Relaxed surfaces of HfOs2Ta2W12Nb2 (Cmmm)

Miller indices refer to the conventional cell with roughly a = 60.9 Å, b = 4.5 Å, c = 4.5 Å. A slab's termination, or an adsorbate's site, needn't be the most stable one. Unless it was free, the lattice is the bulk crystal's, which may come from another functional.

A (100) slab (4 Hf, 8 Nb, 8 Os, 8 Ta and 48 W atoms), relaxed in r2SCAN:
76
Lattice="4.5128 0 0 0 9.0255 0 0 0 45.4241" pbc="T T F"
Hf 0 0.113 7.649
Hf 2.256 6.651 7.647
Os 0 6.85 9.141
Os 2.256 8.946 9.145
Os 0 2.186 9.298
Os 2.256 4.587 9.302
Ta 2.256 2.253 10.654
Ta 0 4.518 10.658
Ta 0 0.014 10.756
Ta 2.256 6.757 10.754
W 2.256 0.008 12.399
W 0 2.263 12.394
W 2.256 4.505 12.403
W 0 6.762 12.389
W 0 0.002 13.936
W 2.256 2.259 13.914
W 0 4.51 13.917
W 2.256 6.768 13.932
Nb 2.256 0 15.552
W 0 2.256 15.555
Nb 2.256 4.513 15.552
W 0 6.77 15.553
W 2.256 2.257 17.145
W 2.256 6.768 17.149
W 0 0 17.157
W 0 4.512 17.153
W 2.256 0.001 18.715
W 0 2.257 18.722
W 2.256 4.512 18.716
W 0 6.769 18.721
Nb 0 0 20.327
W 2.256 2.257 20.324
Nb 0 4.512 20.326
W 2.256 6.769 20.325
W 2.256 -0.001 21.928
W 0 2.256 21.926
W 2.256 4.512 21.928
W 0 6.769 21.926
W 0 -0.001 23.496
W 2.256 2.256 23.498
W 0 4.512 23.496
W 2.256 6.769 23.498
W 0 2.256 25.099
Nb 2.256 4.513 25.097
W 0 6.77 25.1
Nb 2.256 9.025 25.098
W 0 -0.001 26.708
W 2.256 2.256 26.703
W 0 4.513 26.709
W 2.256 6.77 26.702
W 0 2.256 28.275
W 2.256 4.513 28.267
W 0 6.77 28.28
W 2.256 9.025 28.271
Nb 0 0 29.872
W 2.256 2.257 29.871
Nb 0 4.513 29.872
W 2.256 6.769 29.869
W 0 2.255 31.492
W 2.256 4.515 31.488
W 0 6.772 31.51
W 2.256 9.023 31.507
W 2.256 2.25 33.035
W 0 4.52 33.025
W 2.256 6.776 33.03
W 0 9.018 33.021
Ta 0 2.244 34.671
Ta 2.256 4.526 34.668
Ta 2.256 0.005 34.766
Ta 0 6.766 34.77
Os 0 0.074 36.123
Os 2.256 6.698 36.126
Os 2.256 2.337 36.283
Os 0 4.433 36.279
Hf 0 2.138 37.777
Hf 2.256 4.626 37.775

A (100) slab (2 Hf, 4 Nb, 4 Os, 4 Ta and 24 W atoms), relaxed in r2SCAN with the first 26 atoms held:
38
Lattice="4.5128 0 0 0 4.5128 0 0 0 43.7629" pbc="T T F"
W 2.256 0 12.382
W 0 2.256 12.393
W 0 0 13.931
W 2.256 2.256 13.928
W 2.256 0 15.556
Nb 0 2.256 15.555
W 2.256 2.256 17.144
W 0 0 17.151
W 2.256 0 18.723
W 0 2.256 18.718
Nb 0 0 20.324
W 2.256 2.256 20.322
W 2.256 0 21.927
W 0 2.256 21.93
W 0 0 23.494
W 2.256 2.256 23.497
W 2.256 0 25.102
Nb 0 2.256 25.1
W 0 0 26.706
W 2.256 2.256 26.701
W 2.256 0 28.28
W 0 2.256 28.273
Nb 0 0 29.869
W 2.256 2.256 29.868
W 2.256 0 31.496
W 0 2.256 31.493
Hf 0 0 7.531
Hf 2.256 2.256 7.531
Os 2.256 0 9.123
Os 0 2.256 9.124
Ta 0 0 10.739
Ta 2.256 2.256 10.738
W 0 0 33.004
W 2.256 2.256 33.008
Ta 2.256 0 34.73
Ta 0 2.256 34.73
Os 0 0 36.03
Os 2.256 2.256 36.033

A (001) slab (6 Hf, 12 Nb, 12 Os, 12 Ta and 72 W atoms), relaxed in r2SCAN with the first 38 atoms held:
114
Lattice="4.5128 0 0 -2.2564 30.4241 0 0 0 26.2819" pbc="T T F"
Hf 0 0 12.013
Os 2.256 1.662 12.013
Ta 0 3.249 12.013
W 2.256 4.893 12.013
W 0 6.431 12.013
Nb 2.256 8.055 12.013
W 0 9.651 12.013
W 2.256 11.218 12.013
Nb 0 12.824 12.013
W 2.256 14.43 12.013
W 0 15.994 12.013
Nb 2.256 17.6 12.013
W 0 19.206 12.013
W 2.256 20.773 12.013
Nb 0 22.369 12.013
W 2.256 23.993 12.013
W 0 25.531 12.013
Ta 2.256 27.175 12.013
Os 0 28.762 12.013
Hf 2.256 0 14.269
Os 0 1.661 14.269
Ta 2.256 3.248 14.269
W 0 4.882 14.269
W 2.256 6.428 14.269
W 0 8.056 14.269
W 2.256 9.644 14.269
W 0 11.223 14.269
W 2.256 12.822 14.269
W 0 14.427 14.269
W 2.256 15.997 14.269
W 0 17.602 14.269
W 2.256 19.201 14.269
W 0 20.78 14.269
W 2.256 22.368 14.269
W 0 23.996 14.269
W 2.256 25.542 14.269
Ta 0 27.177 14.269
Os 2.256 28.763 14.269
Hf 0 0 7.291
Nb 2.256 8.065 7.415
Nb 0 12.816 7.44
Nb 2.256 17.608 7.44
Nb 0 22.359 7.415
Ta 0 3.195 7.506
Ta 2.256 27.229 7.506
Os 2.256 1.743 7.647
W 2.256 4.934 7.598
W 0 6.387 7.614
W 0 9.671 7.621
W 2.256 11.19 7.619
W 2.256 14.458 7.622
W 0 15.966 7.622
W 0 19.234 7.619
W 2.256 20.753 7.621
W 2.256 24.037 7.614
W 0 25.49 7.598
Os 0 28.681 7.647
Hf 2.256 0 9.679
Ta 2.256 3.217 9.74
W 2.256 6.431 9.749
W 0 8.046 9.733
W 2.256 12.823 9.737
W 0 17.601 9.737
W 2.256 22.378 9.733
W 0 23.993 9.749
Ta 0 27.207 9.74
Os 0 1.652 9.756
W 0 4.869 9.753
W 2.256 9.636 9.754
W 0 11.226 9.753
W 0 14.418 9.755
W 2.256 16.006 9.755
W 2.256 19.198 9.753
W 0 20.788 9.754
W 2.256 25.555 9.753
Os 2.256 28.772 9.756
Os 2.256 1.657 16.527
Ta 0 3.223 16.549
W 2.256 4.879 16.54
W 0 6.431 16.531
Nb 2.256 8.052 16.527
W 0 9.654 16.531
W 2.256 11.219 16.535
Nb 0 12.827 16.525
W 2.256 14.428 16.532
W 0 15.996 16.532
Nb 2.256 17.597 16.525
W 0 19.205 16.535
W 2.256 20.77 16.531
Nb 0 22.372 16.527
W 2.256 23.993 16.531
W 0 25.545 16.54
Ta 2.256 27.201 16.549
Os 0 28.768 16.527
Hf 0 0 16.607
Os 0 1.75 18.639
Os 2.256 28.674 18.639
W 0 4.961 18.711
W 2.256 6.433 18.694
W 0 8.085 18.714
W 2.256 9.645 18.709
W 0 11.227 18.71
W 2.256 12.809 18.701
W 0 14.435 18.704
W 2.256 15.989 18.704
W 0 17.615 18.701
W 2.256 19.197 18.71
W 0 20.779 18.709
W 2.256 22.339 18.714
W 0 23.991 18.694
W 2.256 25.463 18.711
Ta 2.256 3.209 18.781
Ta 0 27.215 18.781
Hf 2.256 0 18.992

A (110) slab (6 Hf, 12 Nb, 12 Os, 12 Ta and 72 W atoms), relaxed in r2SCAN with the first 42 atoms held:
114
Lattice="4.5128 0 0 0 30.5076 0 0 0 28.381" pbc="T T F"
W 0 4.379 11.767
W 2.256 5.909 11.88
Nb 0 7.532 12
W 2.256 9.117 12.118
W 0 10.687 12.234
W 2.256 12.286 12.353
W 0 13.89 12.472
W 2.256 15.453 12.588
Nb 0 17.051 12.706
W 2.256 18.648 12.825
W 0 20.215 12.941
W 2.256 21.806 13.059
W 0 23.427 13.179
W 2.256 24.971 13.294
Ta 0 26.6 13.415
Os 2.256 28.184 13.532
Hf 0 29.84 13.655
Os 2.256 0.989 13.778
Ta 0 2.573 13.895
W 2.256 4.201 14.016
W 0 5.746 14.131
W 2.256 7.366 14.251
W 0 8.957 14.369
W 2.256 10.525 14.485
Nb 0 12.121 14.603
W 2.256 13.72 14.722
W 0 15.283 14.838
W 2.256 16.886 14.957
W 0 18.486 15.075
W 2.256 20.056 15.192
Nb 0 21.64 15.309
W 2.256 23.263 15.43
W 0 24.794 15.543
Ta 2.256 26.435 15.665
Os 0 28.015 15.782
Hf 2.256 29.673 15.905
Os 0 0.823 16.028
Ta 2.256 2.404 16.145
W 0 4.045 16.267
W 2.256 5.576 16.381
Nb 0 7.199 16.501
W 2.256 8.783 16.618
Nb 0 8 7.633
W 2.256 9.583 7.766
W 0 11.088 7.854
W 2.256 12.679 7.941
W 0 14.249 8.066
Nb 0 17.41 8.126
W 2.256 15.763 8.175
W 2.256 19.022 8.422
W 0 20.561 8.533
W 2.256 22.129 8.635
W 0 23.76 8.768
W 2.256 25.228 8.865
Ta 0 26.973 8.917
Hf 0 30.195 8.945
Os 2.256 28.42 9.171
Os 2.256 1.386 9.426
Ta 0 2.857 9.395
W 2.256 4.586 9.591
W 0 6.065 9.683
W 2.256 7.661 9.672
W 0 9.291 9.873
W 2.256 10.863 9.995
Nb 0 12.47 10.116
W 2.256 14.066 10.227
W 0 15.641 10.328
W 2.256 17.23 10.424
W 0 18.822 10.562
W 2.256 20.392 10.694
Nb 0 21.984 10.812
W 2.256 23.601 10.928
W 0 25.148 11.032
Ta 2.256 26.8 11.146
Os 0 28.354 11.284
Hf 2.256 30.015 11.326
Os 0 1.153 11.522
Ta 2.256 2.718 11.622
W 0 10.354 16.746
W 2.256 11.951 16.882
W 0 13.547 16.983
W 2.256 15.119 17.085
Nb 0 16.716 17.195
W 2.256 18.316 17.322
W 0 19.887 17.45
W 2.256 21.473 17.59
W 0 23.084 17.689
W 2.256 24.643 17.798
Ta 0 26.288 17.934
Os 2.256 27.853 18.035
Hf 0 29.495 18.228
Os 2.256 0.643 18.272
Ta 0 2.217 18.401
W 2.256 3.857 18.507
W 0 5.449 18.679
W 2.256 7.037 18.722
W 0 8.63 18.791
W 2.256 10.165 18.876
W 2.256 13.442 19.122
Nb 0 11.801 19.181
W 0 14.969 19.247
W 2.256 16.564 19.364
W 0 18.145 19.481
W 2.256 19.683 19.585
W 2.256 22.965 19.822
Nb 0 21.267 19.902
W 0 24.413 19.943
Os 0 27.595 20.132
Ta 2.256 26.142 20.163
Os 0 0.562 20.383
Ta 2.256 1.966 20.618
W 0 3.684 20.61
Hf 2.256 29.292 20.618
W 2.256 5.089 20.667

A (201) slab (6 Hf, 12 Nb, 12 Os, 12 Ta and 72 W atoms), relaxed in r2SCAN with the first 42 atoms held:
114
Lattice="4.5128 0 0 -2.2564 30.7569 0 0 0 28.2823" pbc="T T F"
W 0 6.485 11.724
W 0 20.984 11.854
Ta 2.256 4.868 11.964
Nb 2.256 19.396 12.09
Os 0 3.298 12.197
W 0 17.807 12.326
Hf 2.256 1.655 12.44
W 2.256 16.26 12.555
Os 0 0.012 12.684
Nb 0 14.672 12.791
Ta 0 29.2 12.917
W 2.256 13.083 13.026
W 2.256 27.583 13.157
W 0 11.533 13.256
W 0 26.054 13.383
Nb 2.256 9.954 13.49
W 2.256 24.444 13.622
W 0 8.348 13.729
W 0 22.873 13.855
W 2.256 6.826 13.954
W 2.256 21.311 14.087
Ta 0 5.2 14.196
W 0 19.729 14.322
Os 2.256 3.631 14.428
W 2.256 18.142 14.557
Hf 0 1.986 14.672
W 0 16.588 14.788
Os 2.256 0.342 14.916
W 2.256 15.001 15.023
Ta 2.256 29.529 15.149
W 0 13.419 15.258
W 0 27.904 15.39
W 2.256 11.857 15.489
W 2.256 26.382 15.616
W 0 10.286 15.722
Nb 0 24.775 15.854
W 2.256 8.676 15.961
W 2.256 23.196 16.088
W 0 7.147 16.188
W 0 21.647 16.318
Ta 2.256 5.53 16.428
Nb 2.256 20.058 16.554
Ta 2.256 3.981 7.654
Hf 2.256 0.875 7.805
Nb 2.256 18.627 7.77
Os 0 2.658 7.918
W 0 17.071 8.041
W 2.256 15.595 8.233
Nb 0 13.954 8.273
Os 2.256 30.003 8.393
Ta 0 28.532 8.458
W 2.256 12.39 8.688
W 2.256 26.833 8.779
Nb 2.256 9.28 8.949
W 0 10.902 8.9
W 0 25.395 9.004
W 2.256 23.766 9.226
W 0 7.669 9.368
W 0 22.233 9.445
W 2.256 6.185 9.519
Ta 0 4.57 9.651
W 2.256 20.676 9.655
W 0 19.127 9.81
Os 2.256 2.955 9.967
W 2.256 17.492 10.102
Hf 0 1.306 10.159
W 0 15.922 10.336
W 2.256 14.327 10.548
Os 0 30.426 10.461
Ta 2.256 28.879 10.671
W 0 12.759 10.79
W 0 27.245 10.914
W 2.256 11.18 11.026
W 2.256 25.714 11.15
W 0 9.61 11.235
Nb 0 24.111 11.391
W 2.256 8.02 11.491
W 2.256 22.534 11.62
Os 0 3.951 16.649
W 0 18.475 16.795
Hf 2.256 2.344 16.972
W 2.256 16.933 17.024
Os 0 0.684 17.147
Nb 0 15.35 17.248
Ta 0 29.901 17.388
W 2.256 13.762 17.492
W 2.256 28.263 17.62
W 0 12.218 17.712
W 0 26.72 17.85
Nb 2.256 10.631 17.944
W 2.256 25.113 18.107
W 0 9.016 18.169
W 0 23.539 18.302
W 2.256 7.487 18.489
W 2.256 21.922 18.613
Os 2.256 4.332 18.729
Ta 0 5.811 18.705
W 0 20.365 18.764
W 2.256 18.772 18.971
Os 2.256 0.9 19.241
W 0 17.24 19.176
Hf 0 2.677 19.325
W 2.256 15.658 19.421
W 0 14.121 19.639
Ta 2.256 30.247 19.604
W 0 28.525 19.767
W 2.256 12.582 19.879
W 2.256 27.098 19.966
W 0 11.049 20.068
W 2.256 9.469 20.263
W 2.256 23.882 20.384
Nb 0 25.488 20.365
W 0 8.057 20.461
W 0 22.437 20.528
